Relaxed structures from a DFT study of the gas-phase silylation InCl3 + SiHCl3 → In(SiCl3)Cl2 + HCl

They can include metastable forms and fragments. Learned potentials proposed many of the starting structures.

The reactants' complex (6 Cl, 1 H, 1 In and 1 Si atoms, singlet), relaxed in ωB97X-D3(BJ):
9
pbc="F F F"
In -1.259 1.424 0.566
Cl -0.534 1.91 -1.57
Cl -1.091 2.987 2.233
Cl -2.715 -0.349 0.764
Cl 0.968 0.008 1.184
Si 1.014 -1.217 -0.505
H -0.309 -1.171 -1.124
Cl 1.46 -3.064 0.163
Cl 2.467 -0.528 -1.71
